Relaxed structures: Pnma CaH2(001) on Pmc21 AlGaN2(010) [wurtzite (10-10)]

3 cells of CaH2(001) on 4 of AlGaN2(010), with [100] along [10-1]; the film is strained by +4.1% and −1.8% in the plane and −0.4% along its normal. The learned potential PET-MAD placed the film on the substrate, for up to three pairs of terminations. DFT then relaxed up to 6 Å on each side of the interface, with the rest of the substrate held and the rest of the film rigid, and the same atoms of each slab alone.

The interface (32 Al, 36 Ca, 32 Ga, 72 H and 64 N atoms), relaxed in r2SCAN+rVV10:
236
Lattice="3.1415 5.0877 0 -9.4244 5.0877 0 0 0 53.76" pbc="T T F"
N -3.141 1.965 6.665
N 0 1.965 6.665
N -6.283 7.053 6.665
N -3.141 7.053 6.665
Ga 0 0.17 6.879
Ga -6.283 5.258 6.879
Ga -3.142 5.258 6.879
Ga 0 5.258 6.879
Al -1.57 2.531 7.428
Al -7.852 7.619 7.428
Al -4.711 7.619 7.428
Al -1.57 7.619 7.428
N -7.853 4.422 7.534
N -4.712 4.422 7.534
N -1.57 4.422 7.534
N 1.571 4.422 7.534
N -1.571 1.895 9.269
N -7.854 6.983 9.269
N -4.713 6.983 9.269
N -1.571 6.983 9.269
Al -7.854 5.1 9.353
Al -4.712 5.1 9.353
Al -1.571 5.1 9.353
Al 1.571 5.1 9.353
Ga -3.142 2.53 10.197
Ga 0 2.53 10.197
N -6.283 4.499 10.179
N -3.142 4.499 10.179
N 0 4.499 10.179
Ga -6.283 7.618 10.197
Ga -3.142 7.618 10.197
N -6.283 9.587 10.179
Ga 0 0.002 12.037
Ga -6.283 5.09 12.037
Ga -3.142 5.09 12.037
Ga 0 5.09 12.037
N -3.142 1.963 12.066
N 0 1.963 12.066
N -6.283 7.051 12.066
N -3.142 7.051 12.066
Al -4.712 2.544 12.938
Al -1.571 2.544 12.938
Al 1.571 2.544 12.938
Al -4.712 7.632 12.938
N -7.854 4.433 12.975
N -4.712 4.433 12.975
N -1.571 4.433 12.975
N 1.571 4.433 12.975
N -1.571 1.889 14.703
Al -7.854 5.088 14.74
Al -4.712 5.088 14.74
Al -1.571 5.088 14.74
Al 1.571 5.088 14.74
N -7.854 6.977 14.703
N -4.712 6.976 14.703
N -1.571 6.976 14.703
Ga -3.142 2.546 15.641
Ga 0 2.546 15.641
N -6.283 4.507 15.612
N -3.142 4.507 15.612
N 0 4.507 15.612
Ga -6.283 7.634 15.641
Ga -3.141 7.634 15.641
N -6.283 9.595 15.612
Ga 0 0.002 17.472
N -3.142 1.963 17.501
N 0 1.963 17.501
Ga -6.283 5.09 17.472
Ga -3.142 5.09 17.472
Ga 0 5.09 17.472
N -6.283 7.051 17.501
N -3.142 7.051 17.501
Al -4.712 2.544 18.373
Al -1.571 2.544 18.373
Al 1.571 2.544 18.373
N -7.854 4.433 18.41
N -4.712 4.433 18.41
N -1.571 4.433 18.41
N 1.571 4.433 18.41
Al -4.712 7.632 18.373
N -1.571 1.889 20.138
N -7.854 6.977 20.138
N -4.712 6.976 20.138
N -1.571 6.976 20.138
Al -7.854 5.088 20.175
Al -4.712 5.088 20.175
Al -1.571 5.088 20.175
Al 1.571 5.088 20.175
N -6.283 4.507 21.047
N -3.142 4.507 21.047
N 0 4.507 21.047
N -6.283 9.595 21.047
Ga -3.142 2.546 21.076
Ga 0 2.546 21.076
Ga -6.283 7.634 21.076
Ga -3.141 7.634 21.076
N -3.141 1.955 22.924
N -0.02 1.959 22.929
Ga -6.304 5.091 22.909
Ga -3.125 5.096 22.88
Ga 0.006 5.086 22.901
Ga 3.135 5.083 22.924
N -6.283 7.054 22.942
N -3.135 7.05 22.933
Al -4.7 2.542 23.793
Al -1.586 2.541 23.809
Al 1.547 2.551 23.788
N -4.694 4.427 23.764
N -1.571 4.435 23.825
Al -4.699 7.65 23.8
N -7.862 4.441 23.858
N 1.554 4.444 23.853
Al -4.668 5.067 25.497
N -7.898 6.974 25.539
N -1.639 1.897 25.603
Al -1.559 5.082 25.589
N -4.663 6.982 25.595
N -1.538 6.996 25.585
Al -7.868 5.083 25.694
Al 1.524 5.082 25.663
Ga -6.294 7.71 26.317
N -6.21 4.574 26.411
Ga -0.053 2.522 26.46
Ga -3.161 2.675 26.527
N -3.134 4.601 26.517
Ga -3.085 7.774 26.464
N -6.337 9.6 26.514
N -0.038 4.468 26.56
H -6.384 7.239 27.871
H -2.993 7.18 28.049
H 0.074 2.003 28.056
Ca -4.883 5.751 28.143
H -3.314 2.291 28.177
Ca 1.619 3.784 28.525
Ca -1.456 5.241 28.484
H -6.158 4.483 29.193
H 0.56 5.441 29.232
H -3.533 4.976 29.725
H -0.609 3.654 29.788
H -7.027 7.161 29.947
Ca -1.56 1.8 30.224
Ca -7.824 5.147 30.241
Ca -4.913 3.261 30.313
H 2.565 4.703 30.383
H -1.308 6.167 30.628
H -4.143 7.817 30.724
H 0.402 1.945 31.575
H -2.693 3.502 31.559
H -5.734 5.282 31.611
Ca -0.164 4.274 31.934
Ca -3.306 5.874 31.958
Ca -6.323 7.66 31.985
H 1.042 6.137 32.236
H -8.331 4.512 32.299
H -2.1 7.814 32.364
H 1.719 3.875 33.157
H -1.441 5.537 33.214
H -4.542 7.234 33.248
Ca -0.23 0.711 33.5
Ca -3.371 2.406 33.5
Ca -6.513 4.102 33.5
H -0.889 3.027 33.935
H -4.03 4.723 33.935
H -7.171 6.419 33.935
H 0.683 5.57 34.934
H -2.458 7.266 34.934
H -5.6 8.962 34.934
Ca 1.342 3.254 35.368
Ca -1.799 4.949 35.368
Ca -4.941 6.646 35.368
H 0.149 1.319 35.629
H -2.993 3.015 35.629
H -6.134 4.711 35.629
H -0.518 3.606 36.605
H -3.659 5.302 36.605
H -6.801 6.998 36.605
Ca -1.71 1.671 36.868
Ca -4.852 3.366 36.868
Ca -7.993 5.062 36.868
H 2.083 4.44 37.303
H -1.058 6.136 37.303
H -4.199 7.832 37.303
H 0.512 1.896 38.297
H -2.63 3.592 38.297
H -5.771 5.287 38.297
Ca -0.14 4.215 38.735
Ca -3.281 5.91 38.735
Ca -6.423 7.606 38.735
H 1.051 6.15 38.998
H -2.09 7.846 38.998
H -5.232 9.542 38.998
H 1.719 3.863 39.972
H -1.422 5.559 39.972
H -4.564 7.255 39.972
Ca -0.23 0.711 40.235
Ca -3.371 2.406 40.235
Ca -6.513 4.102 40.235
H -0.889 3.027 40.67
H -4.03 4.723 40.67
H -7.171 6.419 40.67
H 0.683 5.57 41.669
H -2.458 7.266 41.669
H -5.6 8.962 41.669
Ca 1.342 3.254 42.103
Ca -1.799 4.949 42.103
Ca -4.941 6.646 42.103
H 0.149 1.319 42.364
H -2.993 3.015 42.364
H -6.134 4.711 42.364
H -0.51 3.619 43.318
H -3.651 5.315 43.318
H -6.793 7.011 43.318
Ca -1.707 1.668 43.549
Ca -4.849 3.364 43.549
Ca -7.99 5.059 43.549
H 2.104 4.459 44.007
H -1.038 6.155 44.007
H -4.179 7.851 44.007
H 0.521 1.925 44.907
H -2.62 3.621 44.907
H -5.761 5.316 44.907
Ca -0.158 4.191 45.519
Ca -3.299 5.887 45.519
Ca -6.441 7.583 45.519
H 1.024 6.1 45.618
H -2.118 7.796 45.618
H -5.259 9.492 45.618
Ca -0.185 0.769 46.731
Ca -3.327 2.465 46.731
Ca -6.468 4.161 46.731
H 1.774 3.948 46.775
H -1.368 5.644 46.775
H -4.509 7.34 46.775
H -1.124 2.71 47.216
H -4.266 4.405 47.216
H -7.407 6.101 47.216

The strained slab of Pnma CaH2(001) alone (36 Ca and 72 H atoms), relaxed in r2SCAN+rVV10:
108
Lattice="3.1415 5.0877 0 -9.4244 5.0877 0 0 0 32" pbc="T T F"
H 0.453 5.289 6.585
H -2.689 6.984 6.585
H -5.831 8.681 6.585
H 0.201 1.425 6.999
H -2.941 3.122 6.999
H -6.082 4.818 7
Ca 1.388 3.329 7.062
Ca -1.753 5.025 7.062
Ca -4.894 6.721 7.062
H -0.537 3.581 8.164
H -3.678 5.278 8.164
H -6.82 6.973 8.164
Ca -1.726 1.669 8.269
Ca -4.867 3.365 8.27
Ca -8.009 5.06 8.269
H 2.098 4.48 8.872
H -1.043 6.176 8.872
H -4.185 7.872 8.873
H 0.542 1.93 9.765
H -2.601 3.625 9.765
H -5.74 5.321 9.766
Ca -0.132 4.228 10.258
Ca -3.274 5.924 10.258
Ca -6.415 7.62 10.258
H 1.063 6.183 10.452
H -2.078 7.878 10.452
H -5.22 9.575 10.452
H 1.727 3.878 11.455
H -1.415 5.574 11.455
H -4.556 7.27 11.455
Ca -0.227 0.724 11.69
Ca -3.369 2.42 11.69
Ca -6.51 4.115 11.69
H -0.886 3.04 12.124
H -4.028 4.736 12.124
H -7.169 6.432 12.124
H 0.685 5.583 13.123
H -2.456 7.279 13.123
H -5.597 8.975 13.123
Ca 1.344 3.267 13.557
Ca -1.797 4.963 13.557
Ca -4.939 6.659 13.557
H 0.151 1.332 13.819
H -2.99 3.028 13.819
H -6.132 4.724 13.819
H -0.516 3.619 14.794
H -3.657 5.315 14.794
H -6.799 7.011 14.794
Ca -1.708 1.684 15.057
Ca -4.849 3.38 15.057
Ca -7.991 5.075 15.057
H 2.086 4.453 15.493
H -1.056 6.149 15.493
H -4.197 7.845 15.493
H 0.514 1.909 16.487
H -2.627 3.605 16.487
H -5.769 5.301 16.487
Ca -0.138 4.228 16.924
Ca -3.279 5.924 16.924
Ca -6.421 7.62 16.924
H 1.054 6.163 17.188
H -2.088 7.859 17.188
H -5.229 9.555 17.188
H 1.722 3.876 18.162
H -1.42 5.572 18.162
H -4.561 7.268 18.162
Ca -0.227 0.724 18.425
Ca -3.369 2.42 18.425
Ca -6.51 4.115 18.425
H -0.886 3.04 18.859
H -4.028 4.736 18.859
H -7.169 6.432 18.859
H 0.685 5.583 19.858
H -2.456 7.279 19.858
H -5.597 8.975 19.858
Ca 1.344 3.267 20.292
Ca -1.797 4.963 20.292
Ca -4.939 6.659 20.292
H 0.151 1.332 20.554
H -2.99 3.028 20.554
H -6.132 4.724 20.554
H -0.507 3.633 21.507
H -3.649 5.329 21.507
H -6.79 7.024 21.507
Ca -1.705 1.681 21.738
Ca -4.846 3.377 21.738
Ca -7.988 5.073 21.738
H 2.106 4.472 22.196
H -1.035 6.168 22.196
H -4.177 7.864 22.196
H 0.524 1.938 23.097
H -2.618 3.634 23.097
H -5.759 5.33 23.097
Ca -0.156 4.204 23.709
Ca -3.297 5.9 23.709
Ca -6.438 7.596 23.709
H 1.026 6.114 23.807
H -2.115 7.809 23.807
H -5.257 9.505 23.807
Ca -0.183 0.782 24.921
Ca -3.324 2.478 24.921
Ca -6.466 4.174 24.921
H 1.776 3.961 24.965
H -1.365 5.657 24.965
H -4.507 7.353 24.965
H -1.122 2.723 25.405
H -4.263 4.419 25.405
H -7.405 6.114 25.405
